Relaxed structures: P63/mmc Pt2B(0001) on P-6m2 WC(11-20)

2 cells of Pt2B(0001) on 1 of WC(11-20), with [11-20] along [0001]; the film is strained by −0.6% and −3.1% in the plane and +2.2% along its normal. The learned potential PET-MAD placed the film on the substrate, for up to three pairs of terminations. DFT then relaxed up to 6 Å on each side of the interface, with the rest of the substrate held and the rest of the film rigid, and the same atoms of each slab alone.

The interface (6 B, 8 C, 12 Pt and 8 W atoms), relaxed in r2SCAN+rVV10:
34
Lattice="2.8329 0 0 0 5.0315 0 0 0 40.32" pbc="T T F"
C 1.417 0.961 7.404
W 0 2.423 7.371
W 0.001 0.006 8.668
C 1.415 3.365 8.7
C 1.415 0.836 10.169
W 0 2.526 10.169
W 0.001 0 11.614
C 1.414 3.351 11.618
C 1.417 0.839 13.061
W 2.833 2.515 13.074
C 1.417 3.349 14.524
W 0 5.03 14.505
C 1.417 0.853 15.961
W 0 2.513 15.992
C 1.417 3.468 17.32
W 0 5.007 17.344
Pt 1.419 3.583 19.458
Pt 0.004 1.105 19.693
B 0.004 4.489 20.987
B 1.421 1.958 21.074
Pt 1.42 3.649 22.305
Pt 0.004 1.124 22.46
Pt 1.429 2 24.805
Pt 0.012 4.516 24.805
B 0.013 1.139 26.227
B 1.43 3.655 26.227
Pt 1.43 2 27.649
Pt 0.013 4.516 27.649
Pt 0.013 1.123 30.063
Pt 1.429 3.639 30.063
B 1.428 1.978 31.545
B 0.012 4.494 31.545
Pt 0.01 1.115 32.931
Pt 1.427 3.63 32.931

The strained slab of P63/mmc Pt2B(0001) alone (6 B and 12 Pt atoms), relaxed in r2SCAN+rVV10:
18
Lattice="2.8329 0 0 0 5.0315 0 0 0 26.88" pbc="T T F"
Pt 0.016 1.151 6.727
Pt 1.432 3.667 6.727
B 1.431 2.005 8.129
B 0.015 4.521 8.128
Pt 0.013 1.148 9.605
Pt 1.43 3.664 9.605
Pt 1.432 1.998 12.018
Pt 0.016 4.514 12.018
B 0.016 1.137 13.44
B 1.433 3.653 13.44
Pt 1.433 1.998 14.862
Pt 0.017 4.514 14.862
Pt 0.016 1.121 17.276
Pt 1.432 3.637 17.276
B 1.431 1.976 18.758
B 0.015 4.492 18.758
Pt 0.013 1.113 20.144
Pt 1.43 3.628 20.144
